Relaxed structures from a DFT study of interstitial O in a stack of amorphous HfO2 between Ru(0001) electrodes

They can include metastable forms and reference structures, such as a clean host or a free molecule. Learned potentials proposed many of the starting structures, and made any amorphous part.

A periodic cell (Hf43O87Ru75), relaxed in r2SCAN:
205
Lattice="9.7515 0 0 0.3751 9.7442 0 0.8912 0.2495 27.3937" pbc="T T T"
Ru 9.496 0.332 0.023
Ru 2.323 0.96 0.03
Ru 7.602 2.271 0.014
Ru 0.43 2.815 0.106
Ru 5.293 5.675 1.891
Ru 8.027 6.324 1.934
Ru 6.097 8.348 1.875
Ru 3.853 0.483 2.021
Ru 6.467 1.144 2.004
Ru 4.599 3.086 2.003
Ru 2.718 5.068 1.964
Ru 0.856 6.981 1.999
Ru 3.489 7.643 1.972
Ru 8.717 8.935 2.029
Ru 9.098 1.778 2.119
Ru 1.972 2.437 2.139
Ru 7.234 3.734 2.104
Ru 9.859 4.398 2.094
Ru 1.605 9.589 2.053
Ru 6.466 6.793 3.765
Ru 5.703 4.206 4.132
Ru 3.845 6.123 4.138
Ru 9.455 0.25 4.222
Ru 2.371 0.907 4.207
Ru 4.979 1.567 4.179
Ru 7.587 2.211 4.207
Ru 0.464 2.881 4.213
Ru 3.103 3.574 4.176
Ru 8.369 4.847 4.171
Ru 1.247 5.483 4.194
Ru 9.118 7.43 4.157
Ru 1.986 8.068 4.202
Ru 4.608 8.736 4.153
Ru 7.21 9.377 4.156
O 6.476 6.797 5.647
Ru 1.983 2.435 6.31
Ru 4.61 3.101 6.287
Ru 7.204 3.75 6.31
Ru 9.843 4.372 6.336
Ru 3.489 7.641 6.34
Ru 3.827 0.466 6.358
Ru 6.487 1.144 6.374
Ru 9.099 1.783 6.359
Ru 2.725 5.065 6.352
Ru 0.848 7.004 6.38
Ru 8.703 8.934 6.411
Ru 1.584 9.592 6.355
Ru 5.242 5.595 6.484
Ru 8.134 6.281 6.467
Ru 6.05 8.441 6.52
Ru 3.147 3.523 8.318
Ru 4.967 1.65 8.384
Ru 7.548 2.26 8.398
Ru 0.562 2.848 8.37
Ru 5.711 4.132 8.426
Ru 8.362 4.737 8.414
Ru 1.984 8.115 8.397
Ru 9.458 0.222 8.521
Ru 2.336 0.959 8.456
Ru 1.222 5.467 8.478
Ru 3.829 6.102 8.547
Ru 6.515 6.796 8.525
Ru 9.129 7.393 8.461
Ru 4.525 8.74 8.503
Ru 7.146 9.476 8.509
O 1.626 2.102 10.159
O 8.741 3.483 10.307
O 7.623 7.07 10.385
O 6.488 0.281 10.584
O 1.245 5.286 10.634
O 9.225 0.165 10.828
O 3.691 5.907 10.802
Hf 8.886 5.483 11.016
Hf 2.111 7.287 10.961
Hf 2.754 3.774 11.143
Hf 5.663 6.281 11.145
Hf 4.505 0.222 11.236
Hf 9.679 2.048 11.305
O 4.085 2.171 11.601
Hf 8.123 8.729 11.578
O 6.976 4.888 11.667
O 9.902 7.347 11.68
O 3.01 9.026 11.704
O 5.821 8.156 11.892
O 1.215 3.229 12.319
O 3.507 4.25 12.939
O 9.184 4.917 12.99
O 5.341 6.059 13.22
O 2.245 7.007 13.152
O 7.971 7.093 13.18
O 9.15 1.788 13.345
O 4.475 0.321 13.36
O 7.606 9.518 13.416
O 6.228 3.089 13.744
Hf 4.359 2.474 13.754
Hf 7.209 4.786 13.757
Hf 10.022 6.667 13.779
Hf 2.823 9.293 13.794
O 2.237 1.562 13.912
Hf 6.196 7.951 13.965
Hf 3.566 5.859 14.331
Hf 0.817 2.965 14.362
O 10.434 8.773 14.393
O 1.473 5.016 14.603
O 4.243 7.944 14.642
Hf 8.388 0.615 14.843
O 6.745 6.179 15.214
O 8.613 3.917 15.274
O 4.217 4.224 15.307
O 4.352 1.616 15.706
O 9.546 6.628 15.814
O 6.436 8.688 15.9
O 2.663 9.478 15.886
O 9.862 1.579 15.988
O 7.276 1.559 16.218
O 2.575 6.77 16.183
O 1.912 3.14 16.278
Hf 1.112 8.351 16.547
O 8.848 8.95 16.494
Hf 4.639 9.475 16.48
Hf 1.315 5.129 16.687
Hf 7.605 7.089 16.765
Hf 4.009 3.169 16.981
Hf 7.942 3.383 17.066
O 5.923 3.586 17.699
O 5.306 6.53 17.669
Hf 0.977 1.944 17.847
O 3.061 4.798 17.852
O 7.838 5.375 17.857
Hf 7.433 0.296 17.952
O 5.472 0.685 17.984
O 9.909 3.948 17.954
O 0.988 6.687 18.09
O 3.857 8.79 18.165
O 1.059 9.629 18.183
O 2.994 1.815 18.273
Hf 3.331 6.822 18.369
O 8.493 1.969 18.489
O 7.462 8.123 18.518
Hf 5.998 5.216 18.977
Hf 4.309 0.785 19.654
Hf 9.587 5.512 19.727
O 4.293 6.054 20.04
O 2.417 7.572 20.045
O 8.616 9.758 20.063
O 7.33 6.149 20.219
Hf 1.011 9.013 20.21
O 1.544 4.819 20.311
O 10.397 1.59 20.396
O 8.439 3.945 20.361
O 5.524 8.761 20.407
O 9.498 7.439 20.458
O 6.142 1.45 20.619
O 5.608 4.074 20.641
Hf 7.447 8.116 20.685
Hf 8.324 1.998 20.806
O 3.181 9.733 20.785
O 3.596 2.467 20.872
Hf 3.228 4.555 21.284
Hf 4.004 7.779 21.375
Hf 7.016 5.025 21.958
Hf 1.996 1.449 22.058
Hf 5.318 2.42 22.216
O 5.882 6.85 22.164
O 1.216 9.294 22.216
O 7.303 3.03 22.45
O 8.886 5.654 22.439
O 2.951 6.234 22.415
O 8.862 1.278 22.741
O 2.018 3.448 22.695
O 7.682 8.599 22.719
O 4.763 4.246 22.914
O 3.965 1.155 22.983
O 4.057 8.344 23.355
Hf 9.407 9.095 23.561
O 10.378 7.39 24.037
O 1.707 1.283 24.146
O 6.953 5.339 24.07
Hf 6.179 7.471 24.098
Hf 2.642 6.904 24.284
Hf 7.985 2.225 24.361
O 5.981 2.356 24.421
Hf 9.129 5.784 24.385
O 9.36 3.676 24.455
Hf 3.525 0.243 24.731
Hf 1.644 3.254 24.706
Hf 5.33 4.294 24.922
O 4.593 6.3 25.016
O 1.606 5.33 25.051
O 7.956 7.39 25.11
O 8.439 0.409 25.164
O 5.683 9.109 25.207
O 3.561 3.469 25.298
O 2.593 8.598 25.379
Ru 4.71 6.363 27.233
Ru 7.455 7.013 27.205
Ru 5.886 1.861 27.325
Ru 2.029 5.668 27.298
Ru 5.508 9.011 27.271
Ru 8.197 9.696 27.269
Ru 3.907 3.726 27.37
Ru 6.677 4.394 27.35
Ru 9.224 5.03 27.388
Ru 10.003 7.658 27.362
Ru 2.84 8.377 27.376

A periodic cell (Hf43O87Ru75), relaxed in r2SCAN:
205
Lattice="9.7515 0 0 0.3751 9.7442 0 0.8912 0.2495 27.3937" pbc="T T T"
Ru 9.466 0.335 0.029
Ru 2.308 0.966 0.026
Ru 7.577 2.289 0.007
Ru 8.307 4.811 0.049
Ru 9.078 7.397 0.009
Ru 0.406 2.829 0.101
Ru 3.828 0.492 2.022
Ru 6.436 1.169 1.987
Ru 4.567 3.105 2.001
Ru 2.696 5.074 1.963
Ru 5.303 5.718 1.959
Ru 7.939 6.351 2.02
Ru 0.842 6.981 1.994
Ru 3.463 7.65 1.979
Ru 6.081 8.305 1.957
Ru 8.693 8.946 2.032
Ru 1.588 9.602 2.047
Ru 9.075 1.795 2.111
Ru 1.944 2.442 2.135
Ru 7.204 3.738 2.107
Ru 9.841 4.408 2.094
Ru 5.675 4.228 4.149
Ru 6.295 6.672 4.104
Ru 9.286 7.382 4.133
Ru 7.135 9.565 4.111
Ru 9.467 0.29 4.214
Ru 2.343 0.928 4.211
Ru 4.948 1.58 4.165
Ru 7.557 2.218 4.198
Ru 0.444 2.889 4.217
Ru 3.067 3.57 4.169
Ru 8.352 4.819 4.181
Ru 1.218 5.497 4.195
Ru 3.832 6.128 4.163
Ru 1.962 8.077 4.208
Ru 4.564 8.749 4.175
O 7.589 7.866 5.035
Ru 1.958 2.453 6.315
Ru 4.578 3.113 6.279
Ru 7.187 3.741 6.302
Ru 9.826 4.405 6.344
Ru 2.704 5.066 6.341
Ru 3.459 7.655 6.347
Ru 3.819 0.484 6.36
Ru 6.443 1.165 6.386
Ru 9.079 1.782 6.378
Ru 5.315 5.703 6.381
Ru 7.988 6.242 6.395
Ru 0.837 7.003 6.405
Ru 5.988 8.339 6.446
Ru 1.555 9.611 6.372
Ru 8.732 9.013 6.478
Ru 3.132 3.549 8.304
Ru 4.946 1.669 8.38
Ru 7.518 2.27 8.403
Ru 0.538 2.871 8.386
Ru 5.684 4.179 8.379
Ru 8.321 4.767 8.382
Ru 1.959 8.126 8.407
Ru 9.436 0.219 8.54
Ru 2.324 0.97 8.453
Ru 1.211 5.476 8.473
Ru 3.834 6.113 8.514
Ru 6.496 6.791 8.456
Ru 9.077 7.377 8.452
Ru 4.519 8.751 8.474
Ru 7.099 9.486 8.488
O 1.629 2.098 10.162
O 8.752 3.478 10.29
O 7.646 7.072 10.346
O 6.492 0.274 10.58
O 1.255 5.276 10.628
O 9.229 0.168 10.835
O 3.708 5.895 10.784
Hf 8.898 5.478 10.996
Hf 2.125 7.27 10.954
Hf 2.766 3.761 11.138
Hf 5.675 6.275 11.122
Hf 4.517 0.212 11.226
Hf 9.683 2.05 11.307
O 4.096 2.161 11.591
O 6.989 4.887 11.646
Hf 8.131 8.722 11.564
O 9.914 7.34 11.673
O 3.026 9.008 11.698
O 5.84 8.144 11.877
O 1.227 3.223 12.32
O 3.519 4.239 12.933
O 9.192 4.908 12.975
O 2.254 6.993 13.143
O 5.354 6.05 13.201
O 7.979 7.08 13.166
O 9.159 1.783 13.347
O 4.489 0.311 13.352
O 7.621 9.506 13.411
Hf 4.373 2.464 13.746
O 6.24 3.084 13.729
Hf 7.22 4.783 13.742
Hf 10.03 6.657 13.77
Hf 2.834 9.283 13.787
O 2.25 1.552 13.907
Hf 6.207 7.941 13.954
Hf 3.578 5.85 14.32
Hf 0.83 2.955 14.359
O 10.448 8.764 14.388
O 1.484 5.007 14.596
O 4.253 7.932 14.627
Hf 8.398 0.605 14.84
O 6.755 6.172 15.206
O 8.622 3.912 15.268
O 4.231 4.218 15.301
O 4.368 1.612 15.701
O 9.555 6.621 15.808
O 6.444 8.678 15.892
O 2.679 9.469 15.88
O 9.875 1.57 15.987
O 7.289 1.551 16.216
O 2.588 6.762 16.175
O 1.926 3.133 16.274
Hf 1.124 8.344 16.541
O 8.858 8.942 16.491
Hf 4.653 9.472 16.477
Hf 1.329 5.125 16.679
Hf 7.611 7.082 16.764
Hf 4.023 3.166 16.976
Hf 7.953 3.377 17.06
O 5.936 3.583 17.699
O 5.325 6.524 17.672
Hf 0.991 1.938 17.844
O 3.075 4.794 17.847
O 9.922 3.943 17.948
O 7.854 5.369 17.861
Hf 7.451 0.288 17.956
O 5.489 0.676 17.984
O 1.003 6.683 18.082
O 3.873 8.784 18.161
O 1.069 9.623 18.18
O 3.01 1.809 18.27
Hf 3.347 6.817 18.368
O 8.503 1.968 18.491
O 7.481 8.115 18.521
Hf 6.014 5.21 18.984
Hf 4.326 0.783 19.655
Hf 9.596 5.51 19.709
O 4.306 6.047 20.042
O 2.434 7.571 20.042
O 8.627 9.754 20.071
O 7.347 6.144 20.226
Hf 1.025 9.008 20.209
O 1.552 4.823 20.305
O 10.409 1.582 20.397
O 8.465 3.945 20.377
O 5.542 8.758 20.408
O 9.513 7.432 20.455
O 6.152 1.449 20.624
O 5.628 4.07 20.648
Hf 7.463 8.11 20.698
Hf 8.336 1.997 20.813
O 3.199 9.73 20.787
O 3.605 2.469 20.872
Hf 3.228 4.556 21.288
Hf 4.02 7.776 21.377
Hf 7.032 5.026 21.972
Hf 2.007 1.446 22.058
Hf 5.325 2.424 22.219
O 5.898 6.851 22.169
O 1.232 9.287 22.217
O 2.954 6.238 22.417
O 7.309 3.028 22.46
O 8.886 5.669 22.474
O 8.879 1.286 22.748
O 2.017 3.446 22.693
O 7.704 8.592 22.738
O 4.763 4.246 22.919
O 3.973 1.156 22.987
O 4.076 8.341 23.358
Hf 9.429 9.109 23.568
O 1.712 1.281 24.145
O 6.947 5.338 24.085
O 10.371 7.399 24.07
Hf 6.176 7.468 24.114
Hf 2.641 6.904 24.287
Hf 7.987 2.224 24.373
O 5.981 2.355 24.433
Hf 9.124 5.788 24.419
O 9.358 3.679 24.461
Hf 3.538 0.243 24.737
Hf 1.639 3.252 24.702
Hf 5.327 4.293 24.933
O 4.59 6.302 25.03
O 1.601 5.333 25.057
O 8.452 0.412 25.18
O 7.932 7.37 25.169
O 5.681 9.1 25.236
O 3.552 3.48 25.292
O 2.606 8.598 25.377
Ru 5.852 1.877 27.317
Ru 2.002 5.666 27.29
Ru 4.701 6.363 27.255
Ru 7.426 7.028 27.26
Ru 5.497 9.012 27.312
Ru 8.163 9.692 27.304
Ru 3.876 3.732 27.368
Ru 6.651 4.41 27.375
Ru 2.816 8.384 27.376

A periodic cell (Hf43O87Ru75), relaxed in r2SCAN:
205
Lattice="9.7515 0 0 0.3751 9.7442 0 0.8912 0.2495 27.3937" pbc="T T T"
Ru 9.462 0.313 0.013
Ru 2.32 0.948 0.038
Ru 7.573 2.282 0.013
Ru 5.746 4.153 0.006
Ru 8.307 4.796 0.042
Ru 9.07 7.377 0.009
Ru 0.412 2.815 0.109
Ru 3.834 0.475 2.029
Ru 6.466 1.124 1.999
Ru 4.579 3.095 2.014
Ru 2.698 5.078 1.956
Ru 5.319 5.727 1.983
Ru 7.938 6.33 2.034
Ru 0.824 6.974 2.01
Ru 3.465 7.638 1.982
Ru 6.091 8.286 1.98
Ru 8.692 8.92 2.036
Ru 1.568 9.567 2.037
Ru 9.075 1.771 2.108
Ru 1.953 2.428 2.133
Ru 7.224 3.724 2.113
Ru 9.831 4.4 2.09
Ru 5.163 1.504 4.127
Ru 3.034 3.771 4.117
Ru 5.725 4.244 4.137
Ru 9.442 0.233 4.215
Ru 2.172 0.753 4.168
Ru 7.591 2.182 4.212
Ru 0.424 2.892 4.198
Ru 8.348 4.835 4.204
Ru 1.21 5.486 4.187
Ru 3.832 6.146 4.175
Ru 6.446 6.792 4.188
Ru 9.081 7.416 4.201
Ru 1.941 8.054 4.204
Ru 4.612 8.696 4.177
Ru 7.192 9.345 4.183
O 3.453 2.037 4.951
Ru 4.652 3.163 6.32
Ru 7.177 3.728 6.299
Ru 7.957 6.315 6.343
Ru 3.458 7.635 6.349
Ru 3.811 0.406 6.415
Ru 6.472 1.117 6.384
Ru 9.079 1.783 6.374
Ru 1.87 2.423 6.364
Ru 9.836 4.382 6.352
Ru 2.7 5.073 6.371
Ru 5.331 5.69 6.368
Ru 0.814 6.979 6.383
Ru 6.052 8.289 6.376
Ru 8.674 8.926 6.394
Ru 1.53 9.556 6.389
Ru 3.125 3.518 8.325
Ru 4.967 1.648 8.39
Ru 7.51 2.251 8.392
Ru 0.513 2.859 8.403
Ru 5.689 4.154 8.384
Ru 8.321 4.745 8.366
Ru 6.505 6.783 8.444
Ru 9.047 7.366 8.414
Ru 1.959 8.089 8.404
Ru 9.417 0.205 8.516
Ru 2.301 0.904 8.49
Ru 1.209 5.472 8.478
Ru 3.824 6.098 8.519
Ru 4.525 8.723 8.46
Ru 7.112 9.426 8.46
O 1.635 2.115 10.154
O 8.768 3.5 10.281
O 7.635 7.082 10.331
O 6.464 0.27 10.538
O 1.249 5.29 10.636
O 9.202 0.187 10.813
O 3.702 5.9 10.79
Hf 8.897 5.499 10.992
Hf 2.119 7.281 10.957
Hf 2.763 3.782 11.142
Hf 5.67 6.284 11.114
Hf 4.494 0.222 11.222
Hf 9.683 2.061 11.303
Hf 8.115 8.736 11.548
O 4.088 2.173 11.591
O 6.988 4.896 11.634
O 9.907 7.361 11.668
O 3.007 9.027 11.7
O 5.827 8.156 11.868
O 1.225 3.233 12.318
O 3.515 4.249 12.937
O 9.188 4.925 12.969
O 2.247 7.002 13.143
O 7.969 7.092 13.149
O 5.35 6.059 13.197
O 4.483 0.322 13.345
O 9.157 1.793 13.34
O 7.617 9.52 13.398
Hf 4.37 2.474 13.744
O 6.237 3.095 13.721
Hf 7.216 4.795 13.735
Hf 10.024 6.671 13.769
Hf 2.827 9.295 13.791
O 2.247 1.564 13.908
Hf 6.202 7.953 13.947
Hf 3.576 5.862 14.322
Hf 0.826 2.968 14.36
O 10.445 8.778 14.387
O 1.479 5.019 14.596
O 4.249 7.943 14.622
Hf 8.394 0.616 14.836
O 6.757 6.189 15.196
O 8.617 3.924 15.26
O 4.232 4.232 15.301
O 4.367 1.623 15.698
O 9.554 6.635 15.807
O 6.442 8.693 15.884
O 2.677 9.481 15.883
O 9.871 1.586 15.981
O 7.288 1.563 16.213
O 2.589 6.775 16.174
O 1.927 3.145 16.273
Hf 1.121 8.354 16.543
O 8.856 8.955 16.488
Hf 4.653 9.484 16.477
Hf 1.332 5.137 16.68
Hf 7.604 7.095 16.762
Hf 4.026 3.178 16.976
Hf 7.955 3.389 17.056
O 5.938 3.594 17.696
O 5.33 6.539 17.667
Hf 0.992 1.951 17.841
O 3.079 4.807 17.846
O 9.924 3.956 17.945
O 7.854 5.382 17.853
Hf 7.453 0.301 17.956
O 5.49 0.688 17.982
O 1.007 6.696 18.083
O 3.874 8.795 18.161
O 1.069 9.636 18.179
O 3.013 1.822 18.269
Hf 3.35 6.83 18.37
O 8.509 1.979 18.486
O 7.484 8.129 18.52
Hf 6.019 5.223 18.98
Hf 4.331 0.797 19.657
Hf 9.603 5.523 19.718
O 4.313 6.064 20.041
O 2.438 7.585 20.046
O 8.631 9.769 20.069
O 7.35 6.159 20.222
Hf 1.031 9.024 20.21
O 1.561 4.837 20.307
O 10.416 1.597 20.396
O 8.466 3.957 20.365
O 5.548 8.772 20.409
O 9.518 7.449 20.455
O 6.158 1.463 20.622
O 5.632 4.084 20.642
Hf 7.469 8.123 20.702
Hf 8.345 2.011 20.809
O 3.206 9.744 20.788
O 3.613 2.481 20.875
Hf 3.238 4.567 21.292
Hf 4.027 7.791 21.38
Hf 7.033 5.04 21.968
Hf 2.017 1.462 22.063
Hf 5.336 2.437 22.221
O 5.912 6.872 22.171
O 1.239 9.306 22.217
O 2.97 6.247 22.42
O 7.322 3.042 22.45
O 8.896 5.676 22.456
O 8.888 1.297 22.745
O 2.033 3.46 22.698
O 7.72 8.608 22.743
O 4.791 4.265 22.914
O 3.984 1.168 22.99
O 4.084 8.352 23.36
Hf 9.445 9.122 23.575
O 10.392 7.408 24.046
O 6.969 5.353 24.084
Hf 6.2 7.481 24.119
O 1.727 1.295 24.151
Hf 2.661 6.909 24.295
Hf 8.002 2.241 24.361
O 5.996 2.369 24.418
Hf 9.144 5.801 24.402
O 9.371 3.693 24.455
Hf 3.551 0.249 24.739
Hf 1.653 3.265 24.717
Hf 5.351 4.304 24.936
O 4.614 6.314 25.032
O 1.599 5.347 25.058
O 8.48 0.439 25.188
O 7.962 7.385 25.167
O 5.696 9.108 25.239
O 3.566 3.524 25.286
O 2.614 8.606 25.377
Ru 5.853 1.861 27.349
Ru 2 5.661 27.297
Ru 4.718 6.35 27.259
Ru 7.429 7.017 27.269
Ru 5.505 9.007 27.319
Ru 8.155 9.672 27.3
Ru 3.883 3.721 27.37
Ru 2.821 8.363 27.374

A periodic cell (Hf43O87Ru75), relaxed in r2SCAN:
205
Lattice="9.7515 0 0 0.3751 9.7442 0 0.8912 0.2495 27.3937" pbc="T T T"
Ru 9.485 0.336 0.025
Ru 2.334 0.965 0.028
Ru 7.592 2.293 0.015
Ru 8.328 4.81 0.042
Ru 9.095 7.402 0.002
Ru 0.421 2.84 0.097
Ru 3.859 0.505 2.021
Ru 6.479 1.156 2.006
Ru 4.599 3.116 2.005
Ru 2.725 5.076 1.966
Ru 5.343 5.729 1.975
Ru 7.96 6.352 2.025
Ru 0.847 6.987 1.999
Ru 3.487 7.649 1.975
Ru 6.116 8.306 1.969
Ru 8.71 8.946 2.035
Ru 1.608 9.606 2.046
Ru 9.094 1.8 2.105
Ru 1.969 2.467 2.114
Ru 7.23 3.74 2.111
Ru 9.857 4.413 2.104
Ru 5.021 1.613 4.148
Ru 3.871 6.11 4.137
Ru 1.889 7.992 4.143
Ru 4.725 8.704 4.113
Ru 9.428 0.292 4.195
Ru 2.341 1.06 4.164
Ru 7.606 2.218 4.204
Ru 0.483 2.874 4.207
Ru 3.081 3.566 4.17
Ru 5.721 4.232 4.151
Ru 8.35 4.848 4.196
Ru 1.238 5.527 4.184
Ru 6.458 6.816 4.164
Ru 9.125 7.435 4.183
Ru 7.21 9.373 4.177
O 3.078 9.152 5.429
Ru 1.974 2.481 6.347
Ru 4.618 3.119 6.277
Ru 7.201 3.744 6.296
Ru 9.857 4.408 6.327
Ru 2.739 5.062 6.326
Ru 7.973 6.352 6.332
Ru 3.97 0.628 6.403
Ru 6.472 1.177 6.373
Ru 9.091 1.808 6.375
Ru 5.361 5.709 6.358
Ru 0.826 7.002 6.386
Ru 3.532 7.454 6.41
Ru 6.091 8.304 6.375
Ru 8.7 8.976 6.396
Ru 1.399 9.67 6.432
Ru 3.17 3.566 8.325
Ru 8.347 4.781 8.343
Ru 4.982 1.682 8.409
Ru 7.555 2.294 8.405
Ru 0.552 2.891 8.395
Ru 5.717 4.198 8.375
Ru 6.532 6.803 8.434
Ru 9.082 7.39 8.415
Ru 2.005 8.131 8.397
Ru 4.529 8.766 8.444
Ru 9.401 0.237 8.539
Ru 2.349 0.981 8.49
Ru 1.21 5.488 8.465
Ru 3.861 6.116 8.549
Ru 7.128 9.455 8.459
O 1.598 2.087 10.182
O 8.733 3.496 10.26
O 7.6 7.071 10.345
O 6.451 0.258 10.547
O 1.232 5.277 10.625
O 9.187 0.182 10.849
O 3.686 5.879 10.82
Hf 2.105 7.266 10.947
Hf 8.877 5.495 10.99
Hf 2.735 3.758 11.142
Hf 5.654 6.267 11.125
Hf 4.476 0.208 11.219
Hf 9.646 2.062 11.308
O 4.077 2.16 11.59
O 6.973 4.879 11.637
Hf 8.096 8.724 11.557
O 9.89 7.346 11.657
O 2.994 9.009 11.699
O 5.801 8.144 11.876
O 1.195 3.226 12.324
O 3.49 4.226 12.943
O 9.17 4.918 12.965
O 2.227 6.991 13.142
O 7.956 7.085 13.146
O 5.339 6.038 13.201
O 4.462 0.31 13.347
O 9.134 1.787 13.351
O 7.595 9.509 13.405
Hf 4.354 2.459 13.744
O 6.222 3.08 13.723
Hf 7.201 4.778 13.737
Hf 10.009 6.658 13.768
Hf 2.813 9.28 13.786
O 2.23 1.549 13.906
Hf 6.187 7.937 13.951
Hf 3.558 5.844 14.316
Hf 0.814 2.952 14.363
O 10.425 8.766 14.388
O 1.462 5.006 14.597
O 4.234 7.926 14.619
Hf 8.38 0.601 14.837
O 6.75 6.176 15.196
O 8.605 3.913 15.262
O 4.223 4.223 15.305
O 4.354 1.611 15.698
O 9.543 6.622 15.807
O 6.427 8.677 15.886
O 2.664 9.465 15.88
O 9.857 1.574 15.988
O 7.277 1.549 16.217
O 2.579 6.759 16.173
O 1.918 3.13 16.275
Hf 1.11 8.339 16.543
O 8.844 8.941 16.493
Hf 4.64 9.472 16.474
Hf 1.322 5.123 16.679
Hf 7.593 7.081 16.764
Hf 4.017 3.165 16.976
Hf 7.947 3.373 17.056
O 5.93 3.579 17.699
O 5.325 6.522 17.667
Hf 0.984 1.936 17.843
O 3.069 4.792 17.847
O 9.916 3.942 17.949
O 7.846 5.366 17.853
Hf 7.444 0.288 17.959
O 5.48 0.674 17.981
O 1 6.682 18.083
O 3.867 8.779 18.159
O 1.062 9.62 18.18
O 3.004 1.806 18.269
Hf 3.342 6.814 18.366
O 8.5 1.966 18.492
O 7.473 8.115 18.523
Hf 6.013 5.207 18.98
Hf 4.325 0.783 19.654
Hf 9.6 5.506 19.715
O 4.308 6.048 20.039
O 2.433 7.568 20.044
O 8.628 9.751 20.072
O 7.35 6.139 20.221
Hf 1.025 9.006 20.209
O 1.558 4.821 20.307
O 10.412 1.58 20.397
O 8.466 3.942 20.376
O 5.543 8.759 20.409
O 9.514 7.43 20.455
O 6.154 1.45 20.619
O 5.628 4.07 20.648
Hf 7.464 8.104 20.698
Hf 8.341 1.993 20.811
O 3.2 9.728 20.786
O 3.609 2.466 20.872
Hf 3.237 4.554 21.287
Hf 4.023 7.774 21.375
Hf 7.039 5.022 21.967
Hf 2.012 1.443 22.06
Hf 5.332 2.421 22.218
O 5.911 6.851 22.165
O 1.236 9.286 22.217
O 2.966 6.233 22.418
O 7.316 3.024 22.456
O 8.898 5.663 22.464
O 8.886 1.281 22.748
O 2.027 3.443 22.692
O 7.712 8.592 22.738
O 4.776 4.245 22.919
O 3.981 1.152 22.985
O 4.087 8.336 23.356
Hf 9.436 9.103 23.572
O 6.965 5.337 24.081
O 10.388 7.395 24.06
Hf 6.195 7.469 24.11
O 1.726 1.279 24.15
Hf 2.659 6.898 24.292
Hf 7.998 2.223 24.368
O 5.993 2.354 24.431
Hf 9.14 5.785 24.409
O 9.371 3.675 24.458
Hf 3.552 0.233 24.735
Hf 1.654 3.252 24.7
Hf 5.346 4.292 24.931
O 4.612 6.302 25.028
O 1.61 5.33 25.056
O 8.465 0.415 25.182
O 7.957 7.372 25.16
O 5.703 9.101 25.226
O 3.567 3.484 25.295
O 2.617 8.593 25.375
Ru 5.891 1.877 27.336
Ru 2.028 5.678 27.3
Ru 4.729 6.356 27.259
Ru 7.448 7.032 27.258
Ru 5.521 9.026 27.306
Ru 8.176 9.701 27.299
Ru 3.905 3.738 27.363
Ru 6.672 4.428 27.378
Ru 2.843 8.387 27.376
